Relaxed structures from a DFT study of atomic H adsorbed on bare Cu(110)

They can include metastable forms and reference structures, such as a clean host or a free molecule. Learned potentials proposed many of the starting structures, and made any amorphous part.

A slab (Cu72H), relaxed in rev-vdW-DF2 with the first 24 atoms held:
73
Lattice="10.204 0 0 0 10.8229 0 0 0 23.3059" pbc="T T F"
Cu 1.276 1.804 5.066
Cu 3.826 1.804 5.066
Cu 6.378 1.804 5.066
Cu 8.928 1.804 5.066
Cu 1.276 5.411 5.066
Cu 3.826 5.411 5.066
Cu 6.378 5.411 5.066
Cu 8.928 5.411 5.066
Cu 1.276 9.019 5.066
Cu 3.826 9.019 5.066
Cu 6.378 9.019 5.066
Cu 8.928 9.019 5.066
Cu 0 0 6.342
Cu 2.551 0 6.342
Cu 5.102 0 6.342
Cu 7.653 0 6.342
Cu 0 3.607 6.342
Cu 2.551 3.607 6.342
Cu 5.102 3.607 6.342
Cu 7.653 3.607 6.342
Cu 0 7.216 6.342
Cu 2.551 7.216 6.342
Cu 5.102 7.216 6.342
Cu 7.653 7.216 6.342
Cu 1.276 1.806 7.611
Cu 3.828 1.804 7.605
Cu 6.378 1.805 7.612
Cu 8.927 1.804 7.605
Cu 1.276 5.409 7.61
Cu 3.828 5.412 7.605
Cu 6.378 5.41 7.611
Cu 8.927 5.412 7.605
Cu 1.276 9.019 7.61
Cu 3.826 9.019 7.611
Cu 6.378 9.019 7.609
Cu 8.929 9.019 7.611
Cu 5.103 -0.001 8.87
Cu 7.652 -0.001 8.87
Cu 2.553 3.608 8.884
Cu 5.099 3.608 8.874
Cu 7.656 3.608 8.874
Cu 10.202 3.608 8.884
Cu 2.554 7.217 8.871
Cu 5.103 7.216 8.87
Cu 7.652 7.216 8.87
Cu 10.2 7.217 8.871
Cu 2.555 10.821 8.872
Cu 10.2 10.821 8.871
Cu 1.275 1.788 10.172
Cu 3.821 1.815 10.193
Cu 6.377 1.804 10.19
Cu 8.933 1.815 10.193
Cu 1.275 5.428 10.172
Cu 3.821 5.4 10.193
Cu 6.377 5.411 10.189
Cu 8.933 5.4 10.192
Cu 1.275 9.019 10.192
Cu 3.831 9.019 10.194
Cu 6.377 9.019 10.203
Cu 8.923 9.019 10.194
Cu 5.1 0.007 11.342
Cu 7.654 0.007 11.342
Cu 5.094 3.608 11.34
Cu 7.661 3.608 11.34
Cu 2.554 7.22 11.342
Cu 5.1 7.208 11.342
Cu 7.654 7.208 11.342
Cu 10.2 7.22 11.342
Cu 2.554 10.818 11.342
Cu 10.2 10.818 11.342
Cu 0.03 3.608 11.411
Cu 2.52 3.608 11.411
H 1.275 3.608 12.487

A slab (Cu72H), relaxed in vdW-DF2 with the first 24 atoms held:
73
Lattice="10.6168 0 0 0 11.2608 0 0 0 24.2489" pbc="T T F"
Cu 1.327 1.877 5.271
Cu 3.981 1.877 5.271
Cu 6.636 1.877 5.271
Cu 9.289 1.877 5.271
Cu 1.327 5.63 5.271
Cu 3.981 5.63 5.271
Cu 6.636 5.63 5.271
Cu 9.289 5.63 5.271
Cu 1.327 9.384 5.271
Cu 3.981 9.384 5.271
Cu 6.636 9.384 5.271
Cu 9.289 9.384 5.271
Cu 0 0 6.599
Cu 2.655 0 6.599
Cu 5.308 0 6.599
Cu 7.963 0 6.599
Cu 0 3.753 6.599
Cu 2.655 3.753 6.599
Cu 5.308 3.753 6.599
Cu 7.963 3.753 6.599
Cu 0 7.508 6.599
Cu 2.655 7.508 6.599
Cu 5.308 7.508 6.599
Cu 7.963 7.508 6.599
Cu 1.327 1.883 7.921
Cu 3.983 1.879 7.92
Cu 6.636 1.878 7.928
Cu 9.288 1.879 7.92
Cu 1.327 5.625 7.921
Cu 3.983 5.629 7.92
Cu 6.636 5.629 7.927
Cu 9.288 5.629 7.92
Cu 1.327 9.384 7.923
Cu 3.983 9.384 7.924
Cu 6.636 9.384 7.925
Cu 9.289 9.384 7.924
Cu 5.31 0 9.222
Cu 7.961 0 9.221
Cu 2.656 3.754 9.248
Cu 5.305 3.754 9.226
Cu 7.966 3.754 9.226
Cu 10.615 3.754 9.247
Cu 2.661 7.512 9.219
Cu 5.31 7.507 9.221
Cu 7.961 7.507 9.221
Cu 10.61 7.512 9.219
Cu 2.661 11.256 9.219
Cu 10.61 11.256 9.219
Cu 1.327 1.853 10.58
Cu 3.97 1.897 10.631
Cu 6.635 1.88 10.622
Cu 9.3 1.897 10.631
Cu 3.97 5.611 10.631
Cu 6.635 5.628 10.622
Cu 9.3 5.611 10.631
Cu 1.327 5.654 10.58
Cu 1.327 9.384 10.622
Cu 3.987 9.384 10.625
Cu 6.635 9.384 10.641
Cu 9.283 9.384 10.625
Cu 5.305 0.011 11.783
Cu 7.965 0.011 11.783
Cu 5.297 3.754 11.784
Cu 7.973 3.754 11.784
Cu 2.657 7.51 11.779
Cu 5.305 7.496 11.782
Cu 7.965 7.496 11.782
Cu 10.613 7.51 11.779
Cu 2.657 11.258 11.78
Cu 10.614 11.258 11.779
Cu 0.031 3.754 11.885
Cu 2.622 3.754 11.885
H 1.326 3.754 12.936

A slab (Cu72H), relaxed in RPBE with the first 24 atoms held:
73
Lattice="10.3882 0 0 0 11.0184 0 0 0 23.7268" pbc="T T F"
Cu 1.299 1.836 5.158
Cu 3.895 1.836 5.158
Cu 6.493 1.836 5.158
Cu 9.089 1.836 5.158
Cu 1.299 5.509 5.158
Cu 3.895 5.509 5.158
Cu 6.493 5.509 5.158
Cu 9.089 5.509 5.158
Cu 1.299 9.182 5.158
Cu 3.895 9.182 5.158
Cu 6.493 9.182 5.158
Cu 9.089 9.182 5.158
Cu 0 0 6.457
Cu 2.598 0 6.457
Cu 5.194 0 6.457
Cu 7.792 0 6.457
Cu 0 3.672 6.457
Cu 2.598 3.672 6.457
Cu 5.194 3.672 6.457
Cu 7.792 3.672 6.457
Cu 0 7.346 6.457
Cu 2.598 7.346 6.457
Cu 5.194 7.346 6.457
Cu 7.792 7.346 6.457
Cu 1.299 1.84 7.743
Cu 3.897 1.837 7.737
Cu 6.493 1.837 7.743
Cu 9.088 1.837 7.737
Cu 1.299 5.505 7.743
Cu 3.897 5.509 7.737
Cu 6.493 5.508 7.743
Cu 9.088 5.509 7.737
Cu 1.299 9.182 7.741
Cu 3.895 9.182 7.743
Cu 6.493 9.182 7.742
Cu 9.091 9.182 7.743
Cu 5.195 0 9.028
Cu 7.79 0 9.028
Cu 2.599 3.673 9.047
Cu 5.191 3.673 9.032
Cu 7.794 3.673 9.032
Cu 10.386 3.673 9.047
Cu 2.601 7.348 9.029
Cu 5.195 7.346 9.028
Cu 7.79 7.346 9.028
Cu 10.384 7.348 9.029
Cu 2.601 11.016 9.03
Cu 10.384 11.017 9.029
Cu 1.298 5.529 10.35
Cu 1.298 1.817 10.35
Cu 6.492 1.838 10.37
Cu 3.888 1.85 10.375
Cu 9.097 1.85 10.375
Cu 3.887 5.495 10.375
Cu 6.492 5.508 10.369
Cu 9.097 5.495 10.375
Cu 1.298 9.182 10.371
Cu 3.901 9.182 10.373
Cu 6.492 9.182 10.383
Cu 9.084 9.182 10.373
Cu 5.192 0.007 11.535
Cu 7.793 0.008 11.535
Cu 5.184 3.673 11.534
Cu 7.801 3.673 11.533
Cu 5.192 7.338 11.535
Cu 7.793 7.338 11.535
Cu 2.6 7.353 11.536
Cu 10.384 7.353 11.536
Cu 2.6 11.011 11.536
Cu 10.384 11.011 11.536
Cu 0.041 3.673 11.62
Cu 2.556 3.673 11.62
H 1.298 3.672 12.7
